Relaxed structures from a DFT study of the gas-phase addition WOCl4 + SiH4 → W(SiH3)(OH)Cl4

They can include metastable forms and fragments. Learned potentials proposed many of the starting structures.

A free molecule (4 Cl, 4 H, 1 O, 1 Si and 1 W atoms, singlet), relaxed in ωB97X-D3(BJ):
11
pbc="F F F"
W 0.452 0.506 0.627
Cl -0.264 -1.218 1.909
Cl 1.391 1.264 -1.289
Cl 2.507 0.379 1.591
Cl -1.799 0.772 -0.33
O -0.213 2.02 1.458
H -1.113 2.312 1.218
Si -0.267 -1.219 -1.084
H 1.06 -1.91 -0.935
H -0.414 -0.757 -2.476
H -1.34 -2.149 -0.688
